Relaxed point defects in In2ZnSnN4 (Pmn21)

Each is one defect in a periodic cell, named by the atoms that it adds and removes. Nearby atoms may have rearranged, and its site needn't be the most stable one. Unless it was free, the lattice is the bulk crystal's, which may come from another functional.

One interstitial N atom (In16N33Sn8Zn8, charge -2, atomic moments summing to 0.8 μB), relaxed in r2SCAN:
65
Lattice="6.9153 5.9987 -5.598 6.9153 -5.9987 -5.598 -6.9153 5.9987 -5.598" pbc="T T T"
N 6.916 5.069 -14.739
In 5.157 4.08 -14
In 8.675 4.079 -14
N 3.419 0.961 -11.916
N 6.917 1 -11.895
N 10.413 0.961 -11.916
N 1.805 4.087 -11.938
N 3.408 6.925 -11.868
N 5.195 4.072 -11.826
N 8.637 4.072 -11.826
N 1.728 10.028 -11.821
In 5.154 2 -11.191
In 8.678 2 -11.191
Sn 0.001 4.923 -11.164
Zn 3.447 4.998 -11.195
Sn 6.916 5.035 -11.185
In 1.683 7.957 -11.156
In 1.668 2.054 -11.093
N 0 3.182 -9.928
N 3.513 -0.992 -9.194
N 6.916 -0.97 -9.178
N 10.318 -0.992 -9.194
N 3.43 5.026 -9.135
N 6.916 5.014 -9.115
N 0.002 5.405 -9.061
N 5.242 1.929 -9.027
N 8.589 1.929 -9.027
N -1.762 8.009 -8.99
N 1.763 8.009 -8.99
N -1.906 1.802 -8.905
N 1.906 1.802 -8.906
In 5.207 -2.061 -8.452
In 8.624 -2.061 -8.452
In -1.628 3.964 -8.498
In 1.629 3.964 -8.497
Zn 6.916 0.942 -8.392
Zn 0 1.052 -8.447
In 5.161 3.988 -8.393
In 8.671 3.988 -8.394
Sn -3.461 6.956 -8.392
Sn 3.462 6.956 -8.392
Sn 3.592 0.883 -8.344
Sn 10.239 0.883 -8.343
Zn 0.001 7.205 -8.313
N 6.916 -5.072 -6.375
N 0.001 0.941 -6.365
N 6.916 0.891 -6.35
N 5.112 -1.912 -6.341
N 3.509 0.927 -6.27
N -1.714 4.058 -6.294
N 1.716 4.059 -6.293
N 5.19 4.029 -6.222
In -1.745 1.985 -5.676
In 1.746 1.985 -5.675
Sn 0.001 5.04 -5.653
Zn 3.471 -1 -5.597
In 5.234 1.958 -5.557
Zn -3.446 5.018 -5.638
Zn 3.448 5.018 -5.638
Sn 6.917 5.029 -5.618
In 5.248 -3.945 -5.494
N 3.487 -0.972 -3.538
N -1.722 1.879 -3.495
N 1.722 1.879 -3.495
Zn 0 0.955 -2.815

One interstitial Zn atom (In16N32Sn8Zn9, charge +2), loosely relaxed in r2SCAN:
65
Lattice="6.9153 5.9987 -5.598 6.9153 -5.9987 -5.598 -6.9153 5.9987 -5.598" pbc="T T T"
N 6.995 5.06 -14.792
In 5.202 4.041 -13.988
Sn 3.482 6.99 -13.991
In 8.645 3.835 -13.856
N 6.934 0.949 -11.959
N 10.388 0.945 -11.927
N 3.454 0.952 -11.919
N 1.739 4.169 -11.889
N 3.476 6.97 -11.926
N 8.656 4.039 -11.751
N 5.208 4.077 -11.827
N 1.711 10.116 -11.798
In 1.745 2.15 -11.371
In 5.21 1.992 -11.231
In 8.654 1.952 -11.155
Sn 6.929 5.036 -11.165
Zn 3.478 5.056 -11.218
In 1.744 8.011 -11.212
Zn 1.766 -0.029 -9.88
N 6.906 -0.921 -9.153
N 10.42 -0.916 -9.176
N 0.016 5.043 -9.153
N 3.452 5.032 -9.177
N 3.409 -0.898 -9.107
N 1.808 1.86 -9.089
N 5.27 1.955 -9.061
N 6.931 5.082 -9.095
N -1.717 1.961 -9.045
N 8.673 1.96 -9
N 1.746 7.885 -9.049
N -1.692 7.968 -8.988
In 8.667 -1.928 -8.462
In 5.185 4.014 -8.471
In 5.202 -1.995 -8.425
Zn 6.964 0.997 -8.4
In -1.715 4.023 -8.429
In 1.733 3.994 -8.433
In 8.672 4.033 -8.402
Sn 3.473 6.937 -8.398
Sn -3.436 6.99 -8.407
Zn 0.02 6.955 -8.401
Zn -0.083 1.045 -8.323
Sn 3.627 1.044 -8.274
N 6.922 0.991 -6.355
N 6.931 -5.04 -6.334
N 5.192 -1.919 -6.262
N 0.023 0.948 -6.328
N -1.694 4.037 -6.256
N 1.725 4.04 -6.264
N 5.089 4.011 -6.295
N 3.483 0.948 -6.246
Zn -3.345 4.979 -5.71
Sn 6.769 4.984 -5.742
In 5.19 -3.985 -5.615
Zn 3.477 -0.997 -5.582
Sn 6.907 -0.925 -5.623
In -1.711 1.983 -5.591
In 1.735 2 -5.573
Sn 0.014 5.032 -5.625
Zn 3.422 5.023 -5.624
In 5.218 1.989 -5.543
N 3.476 -0.925 -3.542
N -1.728 1.94 -3.427
N 1.746 1.974 -3.402
Zn 0.012 1.015 -2.807

One interstitial Sn atom (In16N32Sn9Zn8, charge +4), loosely relaxed in r2SCAN:
65
Lattice="6.9153 5.9987 -5.598 6.9153 -5.9987 -5.598 -6.9153 5.9987 -5.598" pbc="T T T"
N 6.943 5.074 -14.625
In 5.216 3.942 -14.1
In 8.679 4.009 -13.945
Zn 3.453 5.228 -12.222
N 3.457 7.128 -12.033
N 3.459 0.905 -11.911
N 10.373 0.91 -11.866
N 1.853 3.977 -11.772
N 5.062 3.978 -11.77
N 8.6 4.055 -11.794
N 1.724 10.064 -11.807
In 1.584 1.765 -11.376
In 5.332 1.764 -11.374
In 8.653 1.998 -11.215
In 1.729 8.013 -11.166
Sn 0.053 4.982 -11.149
Sn 6.864 4.981 -11.148
Sn 0.028 10.979 -11.085
Sn 3.46 3.561 -10.215
N 1.98 2.213 -9.23
N 4.946 2.207 -9.225
N 3.457 -0.934 -9.137
N -1.678 2.009 -9.062
N 8.589 2.009 -9.062
N 0.026 5.056 -9.096
N 6.889 5.056 -9.095
N 6.885 -0.922 -9.029
N -1.709 7.876 -8.959
N 1.748 7.946 -9.008
N 10.372 -0.885 -8.933
N 3.459 4.96 -8.741
In 8.611 -2.056 -8.506
Sn 10.371 1.17 -8.515
Sn 3.459 0.963 -8.395
In -1.73 4.059 -8.381
In 8.646 4.059 -8.38
Sn -3.458 6.922 -8.382
Zn 0.066 6.962 -8.425
In 5.151 -1.989 -8.347
Zn -0.201 0.915 -8.304
Zn 7.101 0.923 -8.308
Sn 3.457 6.986 -8.349
In 1.559 4.049 -8.062
In 5.358 4.049 -8.06
N 0.131 6.823 -6.385
N -0.038 0.903 -6.314
N 3.458 0.906 -6.337
N 6.952 0.904 -6.315
N 5.233 -1.944 -6.197
N -1.723 4.064 -6.21
N 1.724 3.976 -5.964
N 5.193 3.978 -5.963
In 5.177 -4.001 -5.617
Zn 3.458 -1.018 -5.598
In -1.73 2.013 -5.566
Zn -3.457 4.968 -5.574
In 1.719 1.859 -5.534
In 5.196 1.86 -5.533
Sn -0.028 4.98 -5.49
Zn 3.458 5.013 -5.502
N 3.458 -0.963 -3.564
N -1.748 1.948 -3.409
N 1.708 1.878 -3.361
Zn -0.066 0.963 -2.827
N -0.13 0.824 -0.786

One interstitial Sn atom (In16N32Sn9Zn8, charge +2), loosely relaxed in r2SCAN:
65
Lattice="6.9153 5.9987 -5.598 6.9153 -5.9987 -5.598 -6.9153 5.9987 -5.598" pbc="T T T"
N 6.959 5.08 -14.67
In 5.269 3.931 -14.141
In 8.672 4.019 -13.956
Zn 3.454 5.198 -12.388
N 6.959 0.884 -11.96
N 3.457 7.102 -12.041
N 3.458 0.852 -11.902
N 1.719 4.028 -11.898
N 5.194 4.029 -11.895
N 10.373 0.955 -11.809
N 8.63 4.062 -11.799
N 1.724 10.035 -11.815
In 1.667 1.834 -11.218
In 5.249 1.83 -11.217
In 8.612 2.008 -11.201
Sn 0.017 5.01 -11.173
Sn 6.899 5.01 -11.172
In 1.732 7.985 -11.16
Sn 0.044 11.007 -11.122
Sn 3.461 3.8 -10.341
N 3.457 -0.948 -9.142
N 6.87 -0.919 -9.075
N 8.574 1.993 -9.05
N 0.041 5.041 -9.099
N 6.875 5.042 -9.099
N 1.69 1.934 -8.981
N 5.222 1.935 -8.981
N -1.66 1.993 -9.05
N -1.723 7.862 -8.992
N 1.743 7.942 -8.989
N 10.372 -0.896 -8.926
N 3.459 5.01 -8.685
In 8.56 -2.067 -8.544
Sn 10.372 1.182 -8.539
In 5.157 -1.978 -8.359
Sn 3.457 0.957 -8.38
In -1.724 4.045 -8.385
In 8.638 4.045 -8.384
Sn -3.458 6.922 -8.362
Zn 0.034 6.958 -8.4
Zn -0.025 0.977 -8.336
Zn 6.94 0.976 -8.336
Sn 3.457 7.013 -8.292
In 1.588 3.96 -8.119
In 5.329 3.961 -8.118
N 6.873 -5.114 -6.361
N -0.033 0.924 -6.301
N 3.458 0.903 -6.318
N 6.948 0.925 -6.301
N 5.201 -1.936 -6.201
N -1.724 4.036 -6.217
N 1.719 4.007 -5.995
N 5.197 4.007 -5.994
In 5.219 -3.99 -5.603
Zn 3.457 -1.017 -5.581
In 1.726 1.878 -5.554
In 5.189 1.879 -5.553
In -1.733 1.986 -5.562
Zn -3.458 4.945 -5.581
Sn -0.043 5.007 -5.526
Zn 3.458 5.023 -5.523
N 3.457 -0.971 -3.549
N -1.744 1.944 -3.391
N 1.722 1.863 -3.395
Zn -0.035 0.959 -2.801

One interstitial Sn atom (In16N32Sn9Zn8, charge +3, atomic moments summing to 0.8 μB), loosely relaxed in r2SCAN:
65
Lattice="6.9153 5.9987 -5.598 6.9153 -5.9987 -5.598 -6.9153 5.9987 -5.598" pbc="T T T"
N 6.959 5.086 -14.648
In 5.256 3.943 -14.13
In 8.675 4.005 -13.957
Zn 3.456 5.227 -12.381
N 6.986 0.863 -11.964
N 3.457 7.121 -12.045
N 3.458 0.866 -11.898
N 10.373 0.929 -11.846
N 1.78 4.013 -11.826
N 5.135 4.013 -11.826
N 8.618 4.057 -11.801
N 1.722 10.046 -11.813
In 1.643 1.793 -11.257
In 5.273 1.793 -11.257
In 8.628 2.002 -11.212
Sn 0.021 5.01 -11.164
Sn 6.895 5.009 -11.164
In 1.724 7.992 -11.175
Sn 0.039 10.996 -11.105
Sn 3.458 3.752 -10.337
N 3.457 -0.95 -9.137
N 6.871 -0.913 -9.05
N -1.656 2 -9.06
N 8.57 2 -9.06
N 0.039 5.046 -9.098
N 6.875 5.046 -9.098
N 1.765 2.003 -9.039
N 5.149 2.002 -9.039
N -1.718 7.874 -8.968
N 1.744 7.931 -9.005
N 10.372 -0.886 -8.917
N 3.457 4.959 -8.709
In 8.573 -2.056 -8.532
Sn 10.372 1.198 -8.539
In 5.155 -1.994 -8.359
Sn 3.457 0.946 -8.369
Zn -0.009 1 -8.357
Zn 6.924 1 -8.357
In -1.726 4.051 -8.385
In 8.641 4.052 -8.385
Sn -3.458 6.926 -8.363
Zn 0.043 6.957 -8.403
Sn 3.458 6.994 -8.328
In 1.568 3.98 -8.089
In 5.347 3.98 -8.089
N 6.846 -5.135 -6.366
N -0.023 0.92 -6.321
N 3.458 0.904 -6.311
N 6.938 0.92 -6.32
N 5.213 -1.942 -6.203
N -1.721 4.047 -6.215
N 1.721 3.997 -5.977
N 5.195 3.998 -5.976
In 5.202 -3.997 -5.614
Zn 3.458 -1.019 -5.585
In -1.724 1.993 -5.577
Zn -3.457 4.944 -5.574
In 1.725 1.872 -5.535
In 5.191 1.872 -5.534
Sn -0.038 4.998 -5.507
Zn 3.458 5.017 -5.515
N 3.457 -0.963 -3.551
N -1.745 1.933 -3.408
N 1.717 1.875 -3.371
Zn -0.044 0.958 -2.804

One interstitial In atom (In17N32Sn8Zn8, charge +3), loosely relaxed in r2SCAN:
65
Lattice="6.9153 5.9987 -5.598 6.9153 -5.9987 -5.598 -6.9153 5.9987 -5.598" pbc="T T T"
N 6.92 5.072 -14.645
In 5.165 4.02 -13.984
In 8.646 3.985 -13.963
N 3.458 7.153 -11.987
N 10.373 0.887 -11.933
N 3.457 1.032 -11.848
N 1.794 3.992 -11.76
N 5.123 3.994 -11.76
N 8.625 4.043 -11.802
N 1.722 10.113 -11.805
In 1.46 1.78 -11.388
In 5.451 1.783 -11.383
Zn 3.464 5.362 -11.413
In 8.702 1.988 -11.187
Sn 0.017 5.006 -11.174
Sn 6.9 5.007 -11.175
In 1.691 8.052 -11.201
Sn -0.031 10.962 -11.106
In 3.457 3.179 -10.27
N 3.457 -0.981 -9.119
N 10.372 -0.913 -9.095
N 1.847 2.029 -9.121
N 5.068 2.027 -9.119
N 3.458 4.997 -9.071
N -0.007 5.056 -9.118
N 6.922 5.056 -9.119
N 6.91 -0.926 -9.047
N -1.706 1.976 -9.03
N 8.62 1.976 -9.029
N 1.739 7.935 -9.045
N -1.711 7.934 -8.937
In 5.183 -2.013 -8.365
In 8.665 -1.979 -8.385
Zn -0.026 0.998 -8.381
Zn 6.939 0.999 -8.379
Sn 10.372 1.038 -8.448
In -1.741 4.038 -8.38
In 8.656 4.038 -8.379
Sn -3.458 6.975 -8.355
Zn 0.052 6.966 -8.448
Sn 3.457 6.981 -8.402
Sn 3.457 0.883 -8.312
In 1.612 4.069 -8.2
In 5.304 4.068 -8.201
N 0.198 6.806 -6.409
N -0.004 0.93 -6.343
N 3.457 0.897 -6.267
N 6.92 0.928 -6.341
N 5.206 -1.956 -6.204
N -1.721 4.115 -6.208
N 1.747 3.978 -6.097
N 5.169 3.977 -6.098
In 5.128 -4.01 -5.589
Zn 3.458 -1.023 -5.562
In -1.69 2.055 -5.603
Zn -3.458 5.027 -5.557
In 1.727 1.908 -5.517
In 5.188 1.908 -5.518
Sn 0.03 4.963 -5.507
Zn 3.458 4.995 -5.546
N 3.457 -0.926 -3.519
N -1.741 1.937 -3.448
N 1.709 1.936 -3.338
Zn -0.055 0.967 -2.852
N -0.201 0.805 -0.812

One interstitial In atom (In17N32Sn8Zn8, charge +1), loosely relaxed in r2SCAN:
65
Lattice="6.9153 5.9987 -5.598 6.9153 -5.9987 -5.598 -6.9153 5.9987 -5.598" pbc="T T T"
N 6.94 4.876 -14.728
In 5.156 3.937 -13.966
In 8.708 3.891 -13.97
N 3.526 0.903 -11.982
N 6.917 0.93 -11.993
N 10.297 0.892 -12.002
N 1.757 4.142 -11.885
N 3.475 6.965 -11.931
N 5.203 4.042 -11.801
N 8.637 4.04 -11.802
N 1.729 10.086 -11.806
In 1.902 2.073 -11.37
In 5.217 1.963 -11.183
In 8.619 1.96 -11.178
Zn 3.486 5.035 -11.228
In 1.721 8.004 -11.223
Sn 0.009 11.074 -11.197
Sn 6.918 4.923 -11.017
N 6.921 -0.888 -9.152
N 2.054 2.175 -9.159
N -2.166 2.275 -9.225
In -0.063 2.357 -9.242
N 3.575 5.11 -9.204
N 3.42 -0.935 -9.133
N 10.424 -0.923 -9.135
N -0.007 4.803 -9.146
N 1.706 7.867 -9.069
N 5.24 1.942 -9.025
N 8.574 1.938 -9.019
N 6.915 5.075 -8.984
N -1.705 7.897 -9.047
In 5.201 -1.927 -8.468
Sn 3.483 6.999 -8.463
In 8.645 -1.909 -8.445
Sn 3.531 0.977 -8.383
Zn 6.909 1.002 -8.381
Sn 10.307 0.991 -8.397
In 5.194 3.983 -8.355
In 8.646 3.988 -8.369
Zn -0.002 6.95 -8.414
In -1.961 4.249 -8.281
In 1.938 4.191 -8.294
Zn 0.133 0.29 -7.921
N 5.166 -1.847 -6.309
N 3.457 0.972 -6.321
N 6.918 0.964 -6.339
N 6.911 -4.936 -6.198
N -1.741 4.073 -6.175
N 1.755 4.075 -6.179
N 5.202 4.087 -6.196
N 0.024 0.872 -6.15
In 4.995 -3.917 -5.824
Zn 3.442 -0.959 -5.625
Sn 6.917 -0.953 -5.644
In -1.727 2 -5.589
In 1.753 2.013 -5.563
In 5.206 2.007 -5.605
Zn -3.491 5.031 -5.559
Sn 0.009 5.042 -5.605
Zn 3.497 5.029 -5.564
N 3.326 -0.84 -3.605
N -1.7 1.989 -3.414
N 1.691 2.014 -3.395
Zn 0.001 1.031 -2.751
Sn 3.425 1.039 -2.844

N in place of one Zn atom (In16N33Sn8Zn7, charge +1), loosely relaxed in r2SCAN:
64
Lattice="6.9153 5.9987 -5.598 6.9153 -5.9987 -5.598 -6.9153 5.9987 -5.598" pbc="T T T"
N 6.918 5.297 -14.318
In 5.066 3.979 -13.898
In 8.763 3.983 -13.896
N 3.444 0.933 -11.958
N 6.917 0.949 -11.951
N 10.392 0.932 -11.959
N 1.728 4.079 -11.872
N 3.453 6.929 -11.924
N 5.134 3.987 -11.767
N 8.699 3.985 -11.764
N 1.689 10.093 -11.763
In 5.169 1.918 -11.156
In 8.666 1.917 -11.157
In 1.748 2.026 -11.182
Sn 6.916 4.84 -11.191
Zn 3.425 5.01 -11.172
In 1.713 8.001 -11.191
Sn 0.003 11.138 -11.145
N 3.461 -0.937 -9.156
N 10.371 -0.938 -9.159
N 6.915 -0.929 -9.146
N -1.982 2.083 -9.105
N 1.991 2.088 -9.112
N 0 5.088 -9.14
N 3.477 5.085 -9.138
N 6.915 5.073 -9.146
N 5.258 1.946 -8.99
N 8.575 1.946 -8.991
N -1.725 7.976 -9.025
N 1.729 7.979 -9.023
In 5.209 -1.99 -8.432
In 8.623 -1.989 -8.433
Sn 3.508 0.992 -8.406
Zn 6.917 0.982 -8.374
Sn 10.323 0.991 -8.408
In -1.732 4.037 -8.433
In 1.732 4.036 -8.434
In 5.182 4.019 -8.389
In 8.647 4.017 -8.389
Zn 0.002 6.996 -8.393
Sn 3.483 6.988 -8.422
N 0.001 0.508 -8.131
N 0.003 0.606 -6.795
N 6.917 -4.989 -6.356
N 5.191 -1.921 -6.272
N 3.465 0.929 -6.325
N 6.918 0.955 -6.327
N -1.717 4.063 -6.252
N 1.72 4.062 -6.253
N 5.232 4.093 -6.165
In -1.773 2.018 -5.688
In 1.776 2.017 -5.686
In 5.17 -3.973 -5.58
Zn 3.493 -0.99 -5.574
Sn 6.917 -0.971 -5.614
In 5.206 2.002 -5.595
Zn -3.47 5.029 -5.614
Sn 0.003 5.037 -5.613
Zn 3.474 5.027 -5.616
N 3.437 -0.914 -3.539
N -1.693 1.944 -3.521
N 1.695 1.943 -3.519
Zn 0.001 0.996 -2.824
Sn 3.436 0.99 -2.823

N in place of one Zn atom (In16N33Sn8Zn7, charge +3), loosely relaxed in r2SCAN:
64
Lattice="6.9153 5.9987 -5.598 6.9153 -5.9987 -5.598 -6.9153 5.9987 -5.598" pbc="T T T"
N 6.71 5.466 -14.486
In 5.025 3.927 -13.952
In 8.689 4.109 -13.948
N 3.473 0.933 -11.964
N 6.932 0.955 -11.945
N 10.403 0.973 -11.903
N 1.73 4.061 -11.854
N 3.403 6.942 -11.88
N 5.122 4.027 -11.818
N 8.646 4.076 -11.817
N 1.669 10.109 -11.752
Sn 6.875 4.937 -11.259
In 5.191 1.947 -11.18
In 1.786 2.01 -11.162
In 8.652 1.992 -11.205
Sn 0.016 5.031 -11.208
Zn 3.414 5.008 -11.156
In 1.676 8.028 -11.156
N 10.312 -0.983 -9.163
N 3.462 -0.911 -9.156
N 6.916 5.103 -9.201
N 6.903 -0.929 -9.113
N 1.901 2.039 -9.063
N 0.024 5.072 -9.137
N 3.468 5.131 -9.131
N -1.709 7.934 -9.059
N 5.279 1.973 -9.012
N 8.698 1.984 -9.028
N 1.708 8.043 -8.989
N -1.45 1.502 -8.831
In 8.581 -2.051 -8.405
In 5.177 -1.973 -8.391
Sn 3.511 1.023 -8.421
Zn 6.938 0.995 -8.396
In 1.763 4.027 -8.43
In 8.625 4.045 -8.38
In -1.648 4.058 -8.355
In 5.179 4.05 -8.423
Zn 0.018 7.006 -8.387
Sn 3.463 7.035 -8.396
Sn 10.261 0.87 -8.324
N -0.621 0.599 -8.228
N -0.316 0.759 -6.918
N 6.97 -4.993 -6.393
N 6.928 0.947 -6.356
N 3.48 0.909 -6.336
N 1.709 4.086 -6.252
N 5.188 -1.969 -6.184
N -1.729 4.065 -6.227
N 5.187 4.095 -6.202
In 1.869 2.073 -5.665
In 5.25 -4.033 -5.634
Zn 3.478 -0.998 -5.578
In -1.804 2.025 -5.635
In 5.221 1.997 -5.631
Zn -3.472 5.045 -5.602
Zn 3.445 5.039 -5.62
Sn 0.001 5.051 -5.582
Sn 6.867 5.138 -5.612
N 3.496 -1.022 -3.53
N 1.735 1.893 -3.526
N -1.702 1.967 -3.481
Zn 0.008 1.008 -2.856
Sn 3.472 0.935 -2.827

N in place of one Zn atom (In16N33Sn8Zn7, charge -1), loosely relaxed in r2SCAN:
64
Lattice="6.9153 5.9987 -5.598 6.9153 -5.9987 -5.598 -6.9153 5.9987 -5.598" pbc="T T T"
N 6.984 5.114 -14.838
In 5.214 4.055 -13.979
In 8.745 4.05 -13.968
N 6.928 0.947 -11.937
N 10.346 0.929 -11.936
N 3.498 0.963 -11.905
N 3.454 6.927 -11.918
N 1.793 10.06 -11.857
N 1.759 3.998 -11.758
N 5.235 4.077 -11.824
N 8.67 4.07 -11.812
In 1.673 1.887 -11.311
In 5.224 2.006 -11.165
In 8.648 1.99 -11.17
Zn 3.488 5.012 -11.174
Sn 6.951 5.064 -11.15
In 1.747 8.002 -11.195
Sn 0.041 5.002 -11.141
N 0.771 1.342 -9.272
N -2.102 2.173 -9.176
N 6.947 -0.941 -9.109
N 10.402 -0.933 -9.129
N 3.46 -0.801 -9.113
N 0.1 5.011 -9.068
N 6.96 5.026 -9.071
N 3.47 5.051 -9.135
N 5.27 1.948 -9.009
N 8.565 1.922 -9.006
N -1.661 7.983 -9.005
N 1.729 7.993 -9.021
N 0.064 0.485 -8.745
In 8.672 -1.963 -8.36
In 5.175 -1.905 -8.391
Zn 6.903 0.976 -8.367
Sn 10.332 1 -8.397
Sn 3.394 1.195 -8.405
In 1.804 3.829 -8.375
In -1.698 4.035 -8.38
In 5.208 4.007 -8.409
In 8.729 3.997 -8.442
Sn -3.407 7.018 -8.379
Zn 0.05 6.977 -8.376
Sn 3.443 6.972 -8.396
N 3.499 0.946 -6.306
N 6.954 0.919 -6.301
N 5.229 -1.91 -6.234
N 5.203 4.04 -6.219
N -1.714 4.092 -6.206
N 1.762 4.062 -6.204
N 0.038 1.012 -5.943
Sn 6.951 5.037 -5.768
In 5.152 -3.988 -5.624
Zn 3.509 -0.956 -5.589
In -1.733 2.012 -5.614
In 5.225 1.973 -5.588
Zn -3.425 5.047 -5.565
Sn 0.034 5.029 -5.587
Zn 3.48 5.026 -5.597
In 1.794 2.006 -5.534
N 3.503 -0.873 -3.542
N -1.802 2.02 -3.42
N 1.779 1.988 -3.348
Zn -0.033 1.02 -2.934
N -0.086 0.947 -0.89

N in place of one Zn atom (In16N33Sn8Zn7, charge -3), loosely relaxed in r2SCAN:
64
Lattice="6.9153 5.9987 -5.598 6.9153 -5.9987 -5.598 -6.9153 5.9987 -5.598" pbc="T T T"
N 6.914 4.745 -14.802
In 5.182 4.011 -13.93
In 8.62 3.967 -13.917
N 3.44 0.896 -11.868
N 6.911 0.916 -11.908
N 10.379 0.906 -11.934
N 3.53 6.941 -11.887
N 1.763 10.016 -11.853
N 5.162 3.97 -11.772
N 8.647 3.993 -11.756
N 1.715 4.069 -11.811
In 5.182 1.938 -11.152
In 1.717 1.986 -11.231
Sn -0.016 5.028 -11.171
Zn 3.494 4.999 -11.202
Sn 6.89 5.167 -11.234
In 1.777 7.979 -11.16
Sn 0.014 10.95 -11.192
In 8.657 1.942 -11.144
N -2.279 2.183 -9.206
N 3.503 5.06 -9.163
N 3.435 -0.987 -9.1
N 6.889 -0.964 -9.101
N 10.354 -0.973 -9.116
N 6.92 4.983 -9.077
N -0.013 5.083 -9.099
N 5.118 1.884 -8.974
N 8.49 1.861 -8.974
N 1.848 2.075 -9.04
N -1.752 7.918 -8.965
N 1.747 7.887 -8.999
N 0.463 1.875 -8.606
In 5.177 -2.05 -8.406
In 8.625 -2.012 -8.393
Sn 10.267 0.943 -8.357
In -1.734 3.993 -8.373
In 5.194 3.968 -8.4
In 8.664 3.951 -8.434
Sn -3.48 6.958 -8.353
Zn -0.011 7.002 -8.361
Sn 3.501 6.968 -8.397
Sn 3.436 0.898 -8.277
Zn 6.835 0.949 -8.346
In 1.761 4.163 -8.349
N 0.287 1.396 -7.444
N 6.917 -5.097 -6.315
N 6.915 0.957 -6.286
N 5.199 -1.945 -6.235
N 3.43 0.938 -6.216
N -1.739 4.037 -6.208
N 5.166 4.025 -6.237
N 1.775 4.104 -6.21
In -1.441 1.866 -5.711
In 5.19 -4.038 -5.582
In 1.566 1.957 -5.611
Zn -3.462 4.963 -5.573
Sn -0.003 4.983 -5.58
Zn 3.484 5.012 -5.574
Zn 3.444 -1.028 -5.549
In 5.17 1.99 -5.524
N 3.444 -0.925 -3.512
N -1.699 1.91 -3.44
N 1.718 1.931 -3.386
Zn -0.003 0.919 -2.8

N in place of one Zn atom (In16N33Sn8Zn7, charge -5), loosely relaxed in r2SCAN:
64
Lattice="6.9153 5.9987 -5.598 6.9153 -5.9987 -5.598 -6.9153 5.9987 -5.598" pbc="T T T"
In 8.592 4.12 -13.964
In 5.121 3.944 -13.894
Sn 3.452 6.995 -13.942
N 3.381 0.907 -11.91
N 6.848 0.961 -11.916
N 10.33 0.97 -11.873
N 1.661 4.114 -11.854
N 3.433 6.995 -11.872
N 1.714 10.077 -11.878
N 8.583 4.047 -11.782
N 5.119 4.008 -11.742
In 1.681 2.018 -11.153
In 8.574 2.008 -11.186
Zn 3.419 5.04 -11.157
Sn 6.847 5.248 -11.19
In 5.079 1.957 -11.095
In 1.716 8.065 -11.091
N -0.112 10.094 -9.47
N 2.566 2.542 -9.367
N 3.498 -0.972 -9.153
N 6.937 -0.932 -9.12
N 10.375 -0.934 -9.116
N -1.944 2.078 -9.106
N -0.037 5.091 -9.101
N 3.48 5.21 -9.127
N 8.605 1.894 -9.015
N 6.855 5.005 -9.045
N -1.841 7.854 -8.968
N 5.262 1.824 -8.944
N 1.749 7.945 -8.937
In 5.074 3.927 -8.486
In 8.642 -1.987 -8.406
In 5.198 -1.947 -8.393
In -1.772 4.022 -8.369
In 8.591 3.962 -8.431
In 1.754 4.15 -8.364
Zn -0.037 7.05 -8.374
N 1.183 0.395 -8.307
Sn 3.355 0.962 -8.345
Zn 6.932 0.982 -8.331
Sn 3.495 7.063 -8.339
N 0.447 0.748 -7.343
N 6.871 -5.028 -6.288
N 3.441 1.018 -6.259
N 6.896 1.021 -6.263
N 5.091 4.092 -6.326
N 5.16 -1.863 -6.218
N -1.773 4.088 -6.217
N 1.722 4.112 -6.201
In 5.134 -3.948 -5.584
Zn 3.38 -0.935 -5.601
Sn 6.886 -0.909 -5.575
In -1.529 1.9 -5.629
In 1.501 1.923 -5.62
Zn -3.497 4.998 -5.594
Sn -0.038 5.027 -5.596
Zn 3.444 5.039 -5.58
Sn 6.853 5.001 -5.64
In 5.152 2.088 -5.525
N 3.39 -0.965 -3.552
N 1.687 1.949 -3.377
N -1.7 2.003 -3.343
Sn 3.368 0.923 -2.768
Zn -0.032 0.959 -2.779

N in place of one Zn atom (In16N33Sn8Zn7, charge +2, atomic moments summing to 0.8 μB), loosely relaxed in r2SCAN:
64
Lattice="6.9153 5.9987 -5.598 6.9153 -5.9987 -5.598 -6.9153 5.9987 -5.598" pbc="T T T"
N 6.714 5.43 -14.47
In 5.047 3.96 -13.96
In 8.663 4.148 -13.954
Sn 3.373 6.872 -13.924
N 3.465 0.935 -11.986
N 6.932 0.95 -11.942
N 10.402 0.971 -11.884
N 1.723 4.056 -11.878
N 3.399 6.944 -11.876
N 5.116 4.029 -11.816
N 8.627 4.086 -11.815
N 1.67 10.105 -11.748
In 1.789 2.015 -11.163
In 5.186 1.953 -11.197
In 8.648 2.002 -11.198
Zn 3.409 5.009 -11.168
Sn 6.855 4.957 -11.248
In 1.678 8.021 -11.149
N 10.303 -0.985 -9.159
N 3.469 -0.912 -9.168
N 6.917 5.096 -9.185
N 6.899 -0.934 -9.117
N 1.906 2.041 -9.053
N 0.021 5.074 -9.142
N 3.474 5.141 -9.129
N -1.716 7.945 -9.052
N 5.288 1.984 -9.023
N 8.7 1.976 -9.019
N 1.704 8.059 -8.977
N -1.479 1.574 -8.812
In 8.583 -2.079 -8.447
In 5.174 -1.979 -8.388
Sn 3.536 1.02 -8.433
Zn 6.953 0.991 -8.396
In -1.636 3.994 -8.369
In 1.769 4.044 -8.432
In 8.63 4.04 -8.372
In 5.183 4.057 -8.404
Zn 0.007 7.004 -8.389
Sn 3.457 7.045 -8.378
N -0.515 0.684 -8.222
N -0.197 0.834 -6.828
N 6.963 -4.995 -6.374
N 3.481 0.909 -6.349
N 6.918 0.952 -6.35
N 1.704 4.062 -6.253
N 5.184 -1.977 -6.182
N -1.727 4.047 -6.233
N 5.195 4.102 -6.186
In 1.735 1.979 -5.798
In 5.25 -4.037 -5.584
Zn 3.468 -0.999 -5.582
Sn 6.928 -0.969 -5.617
In -1.793 2.001 -5.626
In 5.196 2.001 -5.625
Zn -3.461 5.035 -5.62
Sn -0.003 5.036 -5.589
Zn 3.426 5.017 -5.609
Sn 6.879 5.14 -5.573
N 1.716 1.868 -3.592
N 3.507 -1.037 -3.529
N -1.706 1.961 -3.468
Sn 3.461 0.934 -2.86
Zn 0.008 1 -2.835
